Relaxed structures: AgTlGeF6

One point defect at a time was put into AgTlGeF6: Ge-on-Ag antisite; Ag-on-Tl antisite. The perfect cell has 36 atoms. Its lattice was held, and the atoms relaxed.

AgTlGeF6 (F-43m), relaxed in r2SCAN (VASP):
{"group": "F-43m", "cell": {"a": 8.476}, "sites": [["Ag", "4c", 0.25, 0.25, 0.25], ["F", "24g", 0.036, 0.25, 0.75], ["Ge", "4d", 0.25, 0.25, 0.75], ["Tl", "4b", 0, 0, 0.5]]}

A neutral Ge-on-Ag antisite in AgTlGeF6 (F-43m), 36-atom cell, spin-polarized, relaxed in r2SCAN (VASP):
{"group": "P-43m", "cell": {"a": 8.476}, "sites": [["Ag", "3c", 0, 0.5, 0.5], ["F", "6f", 0, 0, 0.2813], ["F", "6g", 0.2861, 0.5, 0.5], ["F", "12h", 0, 0.2144, 0.5], ["Ge", "1a", 0, 0, 0], ["Ge", "1b", 0.5, 0.5, 0.5], ["Ge", "3d", 0, 0, 0.5], ["Tl", "4e", 0.2557, 0.2557, 0.2557]]}

A neutral Ge-on-Ag antisite in AgTlGeF6 (F-43m), 36-atom cell, spin-polarized, relaxed in PBEsol (VASP):
{"group": "P-43m", "cell": {"a": 8.451}, "sites": [["Ag", "3c", 0, 0.5, 0.5], ["F", "6f", 0, 0, 0.2734], ["F", "6g", 0.2827, 0.5, 0.5], ["F", "12h", 0, 0.2159, 0.5], ["Ge", "1a", 0, 0, 0], ["Ge", "1b", 0.5, 0.5, 0.5], ["Ge", "3d", 0, 0, 0.5], ["Tl", "4e", 0.2584, 0.2584, 0.2584]]}

A neutral Ag-on-Tl antisite in AgTlGeF6 (F-43m), 36-atom cell, relaxed in r2SCAN (VASP):
{"group": "P-43m", "cell": {"a": 8.476}, "sites": [["Ag", "1b", 0.5, 0.5, 0.5], ["Ag", "4e", 0.2421, 0.2421, 0.2421], ["F", "12i", 0.0451, 0.2586, 0.7414], ["F", "12i", 0.2605, 0.2605, 0.5266], ["Ge", "4e", 0.26, 0.26, 0.74], ["Tl", "3d", 0, 0, 0.5]]}

A neutral Ag-on-Tl antisite in AgTlGeF6 (F-43m), 36-atom cell, relaxed in PBEsol (VASP):
{"group": "P-43m", "cell": {"a": 8.451}, "sites": [["Ag", "1b", 0.5, 0.5, 0.5], ["Ag", "4e", 0.2418, 0.2418, 0.2418], ["F", "12i", 0.0435, 0.2587, 0.7413], ["F", "12i", 0.2606, 0.2606, 0.5248], ["Ge", "4e", 0.2602, 0.2602, 0.7398], ["Tl", "3d", 0, 0, 0.5]]}
